Relaxed structures from a DFT study of interstitial H near the interface of monoclinic ZrO2(001) on amorphous SiO2

They can include metastable forms and reference structures, such as a clean host or a free molecule. Learned potentials proposed many of the starting structures, and made any amorphous part.

A periodic cell (HO178Si39Zr50, charge +1), relaxed in r2SCAN:
268
Lattice="11.5549 0 0 0.1303 11.6515 0 0 0 26.6745" pbc="T T T"
O 0.557 4.127 0.029
O 10.579 1.873 0.082
O 2.903 8.711 0.069
O 8.023 8.938 0.111
O 3.464 11.413 0.054
O 1.195 6.802 0.193
O 6.177 4.192 0.288
O 2.782 2.293 0.481
O 0.596 9.383 0.474
O 7.495 0.287 0.598
O 9.751 5.34 0.557
Zr 5.726 11.496 0.645
O 5.504 7.071 0.741
Zr 3.574 6.827 0.933
Zr 10.085 9.088 0.97
Zr 0.786 2.259 1.215
Zr 7.801 4.537 1.205
Zr 9.183 0.803 1.376
Zr 4.744 3.214 1.365
Zr 2.423 10.183 1.529
Zr 0.142 5.638 1.574
Zr 6.876 8.055 1.661
O 1.192 0.322 1.772
O 8.361 2.727 1.799
O 3.64 4.938 1.756
O 5.912 9.817 1.889
O 10.743 7.434 2.024
O 5.492 1.473 2.358
O 10.188 10.792 2.398
O 0.902 3.817 2.542
O 7.798 6.218 2.461
O 3.305 8.442 2.565
O 10.889 1.764 2.741
O 8.687 8.733 2.74
O 6.331 4.058 2.823
O 1.709 6.326 2.831
O 3.886 11.059 2.773
O 3.528 2.871 3.222
O 10.409 5.177 3.249
O 8.169 0.567 3.275
O 1.236 9.819 3.261
O 5.909 7.639 3.491
Zr 0.201 0.009 3.656
Zr 7.182 2.325 3.69
Zr 2.635 4.658 3.714
Zr 9.573 7.036 3.729
Zr 4.867 9.432 3.75
Zr 3.989 1.07 4.015
Zr 10.925 3.394 4.147
Zr 1.778 8.013 4.123
Zr 8.726 10.404 4.09
Zr 6.365 5.742 4.165
O 1.937 0.787 4.426
O 8.911 3.063 4.521
O 4.355 5.416 4.509
O 6.704 10.094 4.49
O 11.315 7.617 4.599
O 5.878 1.336 5.046
O 1.289 3.675 5.119
O 8.264 5.987 5.135
O 10.604 10.659 5.052
O 3.654 8.324 5.175
O 11.227 1.492 5.355
O 6.641 3.814 5.411
O 2.077 6.127 5.447
O 9.031 8.454 5.437
O 4.405 10.817 5.366
O 3.591 2.098 5.914
O 1.355 9.072 5.932
O 8.322 11.431 5.935
O 10.556 4.426 5.985
O 5.994 6.668 6.08
Zr 1.584 1.76 6.304
Zr 6.317 11.053 6.32
Zr 8.526 4.1 6.372
Zr 3.952 6.401 6.404
Zr 10.937 8.682 6.387
Zr 9.954 0.449 6.696
Zr 5.325 2.778 6.726
Zr 0.752 5.11 6.794
Zr 7.749 7.405 6.82
Zr 3.12 9.741 6.753
O 2.145 11.55 7.07
O 9.017 2.279 7.175
O 4.399 4.583 7.207
O 6.788 9.211 7.161
O 11.363 6.896 7.263
O 6.219 1.077 7.693
O 10.915 10.393 7.663
O 1.622 3.394 7.755
O 8.605 5.706 7.816
O 4.015 8.029 7.803
O 0.075 1.302 7.983
O 7.029 3.665 8.038
O 4.812 10.604 7.972
O 2.453 5.956 8.084
O 9.422 8.244 8.171
O 8.836 0.118 8.535
O 1.993 9.38 8.525
O 4.259 2.452 8.582
O 11.196 4.746 8.68
O 6.668 7.085 8.748
Zr 7.916 1.921 8.949
Zr 1.08 11.208 8.899
Zr 3.299 4.235 9.037
Zr 5.698 8.889 8.997
Zr 10.288 6.541 9.151
Zr 4.717 0.611 9.325
Zr 9.396 10 9.335
Zr 0.121 2.91 9.402
Zr 2.527 7.612 9.441
Zr 7.062 5.238 9.464
O 2.7 0.247 9.702
O 7.446 9.599 9.783
O 9.659 2.498 9.918
O 0.519 7.232 9.874
O 5.06 4.929 9.971
O 11.306 10.165 10.233
O 6.613 0.848 10.316
O 1.977 3.187 10.376
O 8.9 5.421 10.475
O 4.437 7.791 10.466
O 0.417 0.965 10.592
O 7.326 3.318 10.593
O 5.179 10.311 10.57
O 2.755 5.658 10.735
O 4.328 1.621 11.139
O 9.834 7.747 11.061
O 2.138 8.908 11.119
O 9.013 11.013 11.172
O 11.277 3.91 11.311
Zr 2.297 1.178 11.581
Zr 9.232 3.691 11.621
Zr 0.187 8.444 11.63
O 6.65 6.155 11.709
Zr 7.098 10.56 11.675
Zr 4.618 5.956 11.759
Zr 6.146 2.22 11.884
Zr 10.793 11.613 11.909
Zr 3.893 9.517 11.97
Zr 1.483 4.546 12.133
Zr 8.364 7.04 12.444
O 7.488 8.792 12.399
O 3.008 11.182 12.376
O 4.965 3.867 12.645
O 9.618 1.585 12.731
O 1.139 6.978 12.785
O 10.999 9.857 12.768
O 2.531 2.844 12.913
O 7.229 0.753 12.971
O 7.715 3.17 13.117
O 9.638 5.154 13.148
O 3.814 7.752 13.074
O 0.681 0.623 13.208
O 5.481 10.586 13.151
O 3.106 5.464 13.355
Si 3.966 3.036 13.65
O 4.754 1.553 13.706
Si 8.34 1.791 13.748
Si 2.509 6.946 13.689
O 0.522 4.527 13.855
Si 5.01 0.003 14.319
Si 10.575 4.608 14.394
O 8.547 7.197 14.442
O 1.523 9.893 14.357
Si 0.822 11.389 14.551
O 9.96 3.106 14.708
O 3.805 3.489 15.147
O 3.869 11.07 15.084
O 10.847 11.184 15.101
O 2.175 7.47 15.187
O 8.117 1.591 15.356
O 6.072 0.143 15.507
H 10.036 2.802 15.617
Si 1.544 8.891 15.656
O 1.511 0.398 15.801
O 10.588 5.281 15.843
Si 8.491 7.822 15.923
O 9.016 9.37 15.858
O 11.56 8.835 16.141
Si 10.442 10.03 16.185
Si 6.821 1.306 16.322
Si 2.911 11.189 16.367
O 5.917 2.659 16.498
O 6.986 7.806 16.503
Si 4.545 3.545 16.576
O 4.755 5.12 16.844
O 2.45 9.672 16.764
O 9.339 7.06 17.101
Si 10.487 5.946 17.302
O 3.474 0.306 17.589
O 3.473 2.957 17.622
O 10.445 10.738 17.62
O 0.352 6.612 17.687
O 4.756 7.682 17.719
O 7.188 0.73 17.785
Si 6.266 8.292 17.864
Si 4.343 6.138 18.042
O 6.479 9.884 17.964
O 2.784 6.05 18.397
Si 3.107 1.632 18.46
O 10.194 4.859 18.501
O 1.541 1.573 18.826
Si 7.115 11.115 18.807
Si 1.347 6.495 18.956
Si 10.197 10.815 19.209
O 5.226 5.611 19.288
O 6.842 7.681 19.266
O 8.585 10.81 19.451
O 10.791 0.503 19.749
O 4.063 1.666 19.741
O 1.454 7.92 19.687
Si 10.93 4.514 19.939
O 10.923 9.557 19.935
Si 0.46 1.521 20.04
O 0.731 5.404 19.982
O 6.02 11.394 19.966
O 11.334 2.972 20.127
Si 6.333 6.416 20.137
O 7.588 5.468 20.453
Si 0.806 9.105 20.546
O 1.882 10.329 20.543
Si 4.916 0.758 20.762
O 9.975 4.859 21.2
O 1.283 1.079 21.387
O 5.954 1.726 21.527
O 5.592 6.818 21.536
O 3.774 0.017 21.682
Si 8.468 5.01 21.729
Si 2.292 11.386 21.719
O 5.324 4.212 22.039
O 0.591 8.641 22.088
O 7.844 3.591 22.279
Si 6.329 3.001 22.429
Si 5.12 5.713 22.625
O 8.388 6.187 22.863
O 3.611 5.839 23.132
O 1.801 10.71 23.134
Si 0.797 9.445 23.473
O 6.066 2.466 23.944
O 6.049 5.862 23.948
O 10.923 9.933 24.031
Si 7.445 6.622 24.121
O 7.197 8.197 24.345
O 10.193 0.719 24.382
O 11.364 3.002 24.448
O 1.696 4.777 24.382
O 8.392 10.459 24.53
O 3.529 1.433 24.617
Si 3.231 5.203 24.582
O 1.357 8.457 24.627
O 10.752 5.504 24.814
Si 4.803 2.436 24.929
Si 9.909 10.866 24.85
O 4.126 3.896 24.965
Si 0.333 4.395 25.095
Si 11.183 1.629 25.237
Si 7.373 9.48 25.336
O 8.18 6.05 25.467
O 1.117 1.053 25.697
O 3.483 6.241 25.746
O 6.034 10.273 25.745
Si 9.758 6.238 25.853
Si 2.75 1.086 26.001
O 10.206 7.754 26.062
Si 1.402 8.283 26.226
O 5.235 1.845 26.396
O 10.053 10.867 26.473

A periodic cell (HO178Si39Zr50, charge +1), relaxed in r2SCAN:
268
Lattice="11.5549 0 0 0.1303 11.6515 0 0 0 26.6745" pbc="T T T"
O 0.561 4.115 0.04
O 10.602 1.849 0.091
O 2.914 8.706 0.085
O 8.034 8.92 0.098
O 3.488 11.412 0.062
O 1.2 6.799 0.21
O 6.213 4.189 0.297
O 2.806 2.292 0.494
O 9.762 5.341 0.544
O 0.611 9.383 0.492
O 7.515 0.277 0.602
Zr 5.747 11.486 0.652
O 5.501 7.067 0.757
Zr 3.573 6.822 0.972
Zr 10.098 9.08 0.973
Zr 0.808 2.252 1.226
Zr 7.834 4.526 1.216
Zr 9.204 0.79 1.386
Zr 4.776 3.21 1.38
Zr 2.445 10.181 1.541
Zr 0.157 5.627 1.581
Zr 6.888 8.047 1.654
O 1.218 0.318 1.785
O 8.392 2.717 1.813
O 3.671 4.926 1.772
O 5.934 9.813 1.895
O 10.762 7.424 2.028
O 5.52 1.467 2.37
O 10.215 10.786 2.411
O 7.816 6.216 2.455
O 0.928 3.812 2.552
O 3.327 8.442 2.579
O 8.706 8.731 2.727
O 10.917 1.757 2.754
O 6.36 4.047 2.83
O 1.741 6.322 2.828
O 3.911 11.055 2.781
O 3.554 2.863 3.234
O 10.419 5.16 3.241
O 8.191 0.559 3.278
O 1.26 9.815 3.273
O 5.935 7.639 3.494
Zr 0.229 0.005 3.671
Zr 7.213 2.317 3.698
Zr 2.663 4.651 3.723
Zr 9.593 7.032 3.722
Zr 4.896 9.43 3.759
Zr 4.019 1.065 4.026
Zr 1.803 8.007 4.133
Zr 8.754 10.396 4.093
Zr 10.956 3.388 4.158
Zr 6.384 5.739 4.163
O 1.968 0.778 4.441
O 8.946 3.04 4.543
O 4.378 5.412 4.514
O 6.734 10.097 4.493
O 11.341 7.601 4.605
O 5.909 1.333 5.056
O 1.316 3.666 5.128
O 8.284 5.984 5.123
O 10.637 10.641 5.07
O 3.681 8.319 5.183
O 11.26 1.479 5.373
O 6.676 3.812 5.413
O 9.05 8.458 5.4
O 4.435 10.811 5.375
O 2.105 6.122 5.452
O 3.627 2.093 5.925
O 1.386 9.074 5.939
O 8.359 11.44 5.936
O 10.586 4.453 5.973
O 6.012 6.676 6.067
Zr 1.619 1.75 6.317
Zr 6.352 11.062 6.322
Zr 8.562 4.097 6.372
Zr 3.975 6.41 6.413
Zr 10.957 8.701 6.371
Zr 9.991 0.427 6.729
Zr 5.365 2.779 6.732
Zr 0.785 5.103 6.804
Zr 7.767 7.419 6.789
Zr 3.148 9.734 6.765
O 2.186 11.546 7.092
O 9.1 2.285 7.217
O 4.444 4.59 7.208
O 6.814 9.226 7.16
O 11.445 6.927 7.289
O 6.269 1.08 7.702
O 10.973 10.384 7.687
O 1.663 3.397 7.756
O 8.632 5.731 7.781
O 4.044 8.037 7.812
O 0.123 1.297 8.007
O 7.094 3.659 8.028
O 4.847 10.616 7.976
O 2.485 5.963 8.096
O 9.451 8.272 8.081
O 8.87 0.082 8.554
O 4.306 2.456 8.583
O 2.024 9.372 8.554
O 11.201 4.729 8.66
O 6.69 7.103 8.713
Zr 1.125 11.207 8.928
Zr 7.993 1.902 8.956
Zr 3.351 4.249 9.034
Zr 5.723 8.901 8.989
Zr 10.337 6.596 9.096
Zr 4.765 0.618 9.321
Zr 0.174 2.915 9.409
Zr 7.117 5.269 9.422
Zr 9.453 9.929 9.387
Zr 2.533 7.616 9.496
O 2.76 0.255 9.721
O 7.476 9.584 9.817
O 9.72 2.405 10.019
O 5.14 4.932 9.951
O 0.557 7.126 9.991
O 6.669 0.857 10.323
O 11.347 10.183 10.258
O 2.024 3.2 10.359
O 8.985 5.49 10.397
O 4.463 7.808 10.463
O 0.493 0.973 10.623
O 7.366 3.374 10.58
O 5.2 10.319 10.578
O 2.873 5.637 10.714
O 9.796 7.963 10.817
O 4.397 1.655 11.135
O 2.124 8.899 11.18
O 9.043 11.104 11.206
O 11.337 3.941 11.303
Zr 9.296 3.837 11.529
Zr 2.362 1.212 11.586
O 6.766 6.206 11.638
Zr 4.769 5.982 11.725
Zr 7.111 10.548 11.679
Zr 0.143 8.258 11.79
Zr 6.214 2.226 11.852
Zr 10.882 11.51 11.879
Zr 3.886 9.526 11.966
Zr 1.588 4.631 12.113
O 3.052 11.225 12.407
Zr 8.491 7.136 12.497
O 7.64 8.887 12.501
O 5.131 3.834 12.689
O 1.505 6.903 12.672
O 11.114 9.855 12.806
O 2.602 2.913 12.894
O 7.119 0.654 13.044
O 8.087 2.846 12.961
O 9.41 5.036 13.146
O 4.037 7.769 13.093
O 0.703 0.606 13.246
O 5.49 10.547 13.163
O 10.604 7.127 13.301
O 3.342 5.432 13.367
O 9.665 0.851 13.621
O 4.756 1.54 13.719
Si 4.038 3.059 13.654
O 0.448 4.796 13.71
Si 2.764 6.922 13.69
Si 8.217 1.537 13.886
Si 10.663 5.623 14.025
Si 5.192 11.644 14.322
H 10.062 0.344 14.414
O 1.641 9.838 14.356
O 8.195 7.04 14.487
Si 0.955 11.33 14.554
O 3.976 11.001 15.137
O 3.812 3.486 15.152
O 2.338 7.436 15.172
O 11 11.082 15.226
O 6.113 0.205 15.527
O 8.018 1.8 15.465
O 10.467 5.385 15.616
Si 1.671 8.835 15.656
O 9.115 9.214 15.678
O 1.63 0.376 15.782
Si 8.371 7.763 15.904
O 0.128 8.716 16.117
Si 10.506 9.831 16.189
Si 6.743 1.383 16.427
Si 3.002 11.162 16.397
O 5.812 2.693 16.638
Si 4.447 3.581 16.621
O 6.916 7.947 16.551
O 2.51 9.652 16.789
O 4.665 5.155 16.871
O 9.214 6.992 17.082
Si 10.389 5.882 17.156
O 3.517 0.321 17.618
O 3.336 2.986 17.622
O 0.252 6.534 17.583
O 4.665 7.731 17.717
O 10.347 10.44 17.653
O 7.128 0.777 17.865
Si 6.157 8.371 17.897
Si 4.245 6.193 18.048
O 6.321 9.967 17.997
O 10.124 4.745 18.319
O 2.681 6.099 18.351
Si 3.047 1.64 18.459
O 1.48 1.493 18.787
Si 1.212 6.458 18.878
Si 7.016 11.148 18.859
Si 10.091 10.713 19.221
O 5.098 5.689 19.322
O 6.73 7.756 19.295
O 8.483 10.774 19.462
O 10.706 0.434 19.616
O 1.25 7.871 19.639
O 3.985 1.721 19.753
Si 10.824 4.436 19.786
O 0.629 5.317 19.861
Si 0.356 1.454 19.96
O 11.217 2.897 20.021
O 5.94 11.432 20.026
Si 6.236 6.474 20.15
O 10.781 9.524 20.077
O 7.484 5.503 20.409
O 1.786 10.255 20.534
Si 0.696 9.041 20.577
Si 4.807 0.792 20.785
O 9.874 4.83 21.037
O 1.136 1.015 21.333
O 5.828 1.749 21.578
Si 8.402 5.011 21.644
O 5.543 6.864 21.572
O 3.648 0.024 21.652
Si 2.177 11.349 21.685
O 5.283 4.248 22.062
O 0.571 8.554 22.12
O 7.793 3.59 22.203
Si 6.281 3.027 22.433
Si 5.099 5.747 22.659
O 8.375 6.172 22.799
O 1.72 10.689 23.116
O 3.599 5.871 23.184
Si 0.761 9.4 23.485
O 6.093 2.507 23.964
O 6.06 5.883 23.957
O 10.881 9.874 24.037
Si 7.471 6.628 24.084
O 7.234 8.207 24.312
O 10.236 0.688 24.382
O 1.718 4.729 24.402
O 11.358 2.99 24.461
O 8.382 10.486 24.542
O 3.561 1.442 24.63
Si 3.236 5.198 24.621
O 1.36 8.451 24.647
O 10.788 5.509 24.811
Si 9.91 10.851 24.857
Si 4.831 2.448 24.95
O 4.153 3.907 24.998
Si 0.343 4.378 25.105
Si 11.205 1.611 25.246
Si 7.38 9.474 25.329
O 8.219 6.056 25.417
O 1.147 1.054 25.703
O 3.471 6.233 25.788
Si 9.783 6.24 25.84
O 6.038 10.255 25.752
Si 2.779 1.088 26.011
O 10.232 7.753 26.066
Si 1.412 8.28 26.246
O 5.264 1.844 26.411
O 10.062 10.854 26.478

A periodic cell (HO178Si39Zr50, net moment 1 μB), relaxed in r2SCAN:
268
Lattice="11.5549 0 0 0.1303 11.6515 0 0 0 26.6745" pbc="T T T"
O 10.607 1.859 0.122
O 0.559 4.12 0.065
O 2.918 8.7 0.104
O 8.039 8.91 0.115
O 3.491 11.414 0.067
O 1.189 6.803 0.212
O 6.249 4.181 0.304
O 2.813 2.295 0.498
O 9.766 5.362 0.549
O 0.617 9.391 0.502
O 7.524 0.287 0.617
Zr 5.757 11.494 0.675
O 5.499 7.066 0.8
Zr 3.567 6.821 1.019
Zr 10.108 9.084 0.999
Zr 7.856 4.529 1.246
Zr 0.819 2.257 1.254
Zr 9.212 0.792 1.414
Zr 4.799 3.21 1.38
Zr 0.164 5.634 1.604
Zr 2.458 10.185 1.558
Zr 6.899 8.044 1.683
O 1.23 0.324 1.795
O 8.419 2.725 1.842
O 3.69 4.914 1.779
O 5.957 9.818 1.91
O 10.775 7.43 2.046
O 5.535 1.47 2.365
O 10.227 10.788 2.425
O 7.834 6.218 2.486
O 0.941 3.82 2.571
O 3.348 8.452 2.597
O 10.933 1.761 2.778
O 6.376 4.051 2.842
O 1.778 6.33 2.815
O 8.721 8.733 2.75
O 3.932 11.062 2.784
O 3.574 2.867 3.237
O 8.205 0.563 3.297
O 10.43 5.164 3.257
O 1.273 9.818 3.279
O 5.961 7.651 3.523
Zr 0.247 0.012 3.695
Zr 7.24 2.333 3.726
Zr 2.684 4.652 3.737
Zr 9.608 7.039 3.758
Zr 4.92 9.442 3.778
Zr 4.036 1.073 4.042
Zr 8.776 10.401 4.12
Zr 10.973 3.394 4.193
Zr 6.409 5.741 4.196
Zr 1.824 8.013 4.151
O 1.986 0.784 4.442
O 4.397 5.434 4.507
O 6.758 10.101 4.511
O 8.968 3.035 4.583
O 11.365 7.591 4.622
O 5.932 1.343 5.063
O 1.337 3.679 5.137
O 10.657 10.654 5.075
O 8.312 5.989 5.161
O 3.706 8.329 5.195
O 11.286 1.49 5.393
O 6.702 3.823 5.412
O 2.121 6.135 5.449
O 9.08 8.461 5.43
O 4.46 10.822 5.383
O 3.641 2.098 5.92
O 1.41 9.081 5.935
O 10.607 4.466 6.001
O 8.382 11.45 5.955
O 6.033 6.672 6.093
Zr 1.645 1.762 6.336
Zr 6.381 11.059 6.348
Zr 8.579 4.102 6.427
Zr 3.993 6.424 6.423
Zr 10.985 8.699 6.401
Zr 5.402 2.777 6.745
Zr 10.015 0.434 6.761
Zr 0.804 5.13 6.825
Zr 7.793 7.41 6.842
Zr 3.173 9.743 6.778
O 2.21 11.553 7.087
O 4.423 4.584 7.175
O 6.849 9.223 7.18
O 9.151 2.306 7.255
O 11.48 6.947 7.332
O 6.3 1.074 7.712
O 11.007 10.384 7.67
O 1.663 3.413 7.76
O 8.701 5.732 7.837
O 4.071 8.041 7.826
O 0.145 1.305 8.027
O 7.023 3.672 8.004
O 4.88 10.606 7.983
O 2.5 5.987 8.09
O 9.479 8.273 8.123
O 2.032 9.371 8.534
O 8.929 0.103 8.581
O 4.315 2.449 8.57
O 11.237 4.768 8.705
O 6.751 7.103 8.746
Zr 1.153 11.206 8.941
Zr 8.047 1.968 9.003
Zr 3.401 4.268 9.015
Zr 5.762 8.889 9.025
Zr 10.365 6.624 9.178
Zr 4.824 0.614 9.308
Zr 0.19 2.944 9.423
Zr 9.481 9.95 9.402
Zr 7.236 5.232 9.462
Zr 2.556 7.633 9.507
O 2.814 0.227 9.713
O 7.487 9.611 9.845
O 5.187 4.933 9.932
O 0.566 7.231 10.06
O 11.336 10.305 10.234
O 6.684 0.866 10.34
O 9.8 2.122 10.293
O 2.045 3.253 10.339
O 9.067 5.539 10.526
O 4.465 7.83 10.479
O 0.606 1.055 10.593
O 7.43 3.389 10.646
O 5.206 10.331 10.602
O 2.892 5.671 10.661
O 9.852 8.089 10.898
O 4.402 1.682 11.095
O 2.143 9.006 11.138
O 9.069 11.061 11.249
O 11.343 3.944 11.308
Zr 2.464 1.259 11.53
Zr 10.571 0.407 11.703
Zr 9.294 3.75 11.696
Zr 4.801 5.982 11.683
O 6.785 6.243 11.65
Zr 7.132 10.587 11.71
Zr 0.194 8.464 11.822
Zr 6.227 2.249 11.869
Zr 1.584 4.693 12.046
Zr 3.87 9.595 11.996
Zr 8.508 7.154 12.493
O 7.622 8.899 12.528
O 2.924 11.26 12.461
O 5.051 3.894 12.568
O 1.513 6.971 12.566
O 11.438 10.399 12.69
O 2.558 2.948 12.908
O 7.307 0.748 13.004
O 9.727 1.792 13.078
O 3.991 7.855 13.133
O 5.488 10.692 13.137
O 7.67 3.181 13.172
O 9.504 5.085 13.185
O 0.584 0.849 13.315
O 3.333 5.471 13.293
O 10.643 7.263 13.349
Si 4.021 3.16 13.606
Si 2.73 6.942 13.641
O 4.753 1.631 13.675
O 0.517 4.9 13.695
Si 8.274 1.814 13.816
H 0.555 1.601 13.922
Si 10.742 5.734 14.039
O 1.472 9.499 14.164
Si 0.571 10.959 14.181
Si 4.993 0.09 14.311
O 8.163 6.997 14.486
O 10.677 10.826 14.981
O 3.86 11.096 15.033
O 3.911 3.602 15.113
O 2.227 7.25 15.158
O 8.136 1.753 15.433
O 1.276 0.009 15.491
O 6.06 0.279 15.494
O 10.587 5.475 15.634
Si 1.542 8.663 15.579
O 8.96 9.072 15.928
Si 8.236 7.613 15.96
O 11.57 8.616 16.097
Si 10.392 9.755 16.154
Si 2.738 11.075 16.179
Si 6.82 1.398 16.365
O 5.905 2.727 16.607
Si 4.517 3.584 16.599
O 6.751 7.788 16.552
O 2.462 9.521 16.601
O 4.703 5.139 16.969
O 8.997 6.738 17.122
Si 10.326 5.83 17.192
O 3.138 0.268 17.434
O 3.365 2.918 17.51
O 10.438 10.492 17.579
O 7.166 0.738 17.797
O 11.615 6.628 17.761
O 4.534 7.736 17.756
Si 6.048 8.341 17.882
O 6.305 9.933 17.927
Si 4.143 6.186 18.075
O 2.558 6.033 18.247
Si 2.942 1.596 18.329
O 10.151 4.601 18.28
O 1.397 1.655 18.771
Si 7.05 11.1 18.778
Si 1.15 6.412 18.926
Si 10.134 10.667 19.146
O 6.614 7.769 19.304
O 4.909 5.754 19.431
O 8.517 10.693 19.361
O 10.726 0.375 19.632
O 3.958 1.534 19.565
Si 10.782 4.37 19.79
O 1.321 7.771 19.762
O 0.611 5.215 19.872
Si 0.328 1.446 19.974
O 10.822 9.452 19.979
O 6.015 11.403 19.986
O 11.105 2.839 20.148
Si 6.125 6.503 20.18
O 7.372 5.51 20.384
O 1.8 10.214 20.521
Si 0.708 9.002 20.581
Si 4.81 0.744 20.676
O 9.791 4.867 20.969
O 1.176 0.987 21.299
O 5.744 1.811 21.439
Si 8.325 5.022 21.596
O 5.521 6.906 21.637
O 3.811 11.638 21.595
Si 2.208 11.319 21.654
O 7.731 3.59 22.147
O 5.231 4.28 22.079
O 0.526 8.583 22.137
Si 6.215 3.028 22.371
Si 5.077 5.771 22.704
O 8.325 6.173 22.762
O 1.76 10.68 23.098
O 3.582 5.902 23.238
Si 0.775 9.419 23.497
O 6.04 2.444 23.881
O 6.055 5.88 23.992
Si 7.468 6.63 24.079
O 10.913 9.918 24.067
O 7.231 8.208 24.32
O 10.211 0.711 24.415
O 1.734 4.69 24.431
O 11.341 3.001 24.489
O 3.538 1.44 24.632
O 8.395 10.473 24.558
Si 3.241 5.188 24.661
O 1.374 8.465 24.656
O 10.819 5.53 24.824
Si 4.825 2.427 24.93
Si 9.912 10.864 24.886
O 4.184 3.902 24.994
Si 0.348 4.38 25.132
Si 11.197 1.622 25.276
Si 7.386 9.468 25.349
O 8.248 6.061 25.389
O 1.139 1.055 25.713
O 3.47 6.206 25.84
Si 9.799 6.258 25.845
O 6.049 10.257 25.77
Si 2.772 1.088 26.023
O 10.241 7.773 26.071
Si 1.416 8.285 26.258
O 5.278 1.84 26.39
O 10.064 10.863 26.505
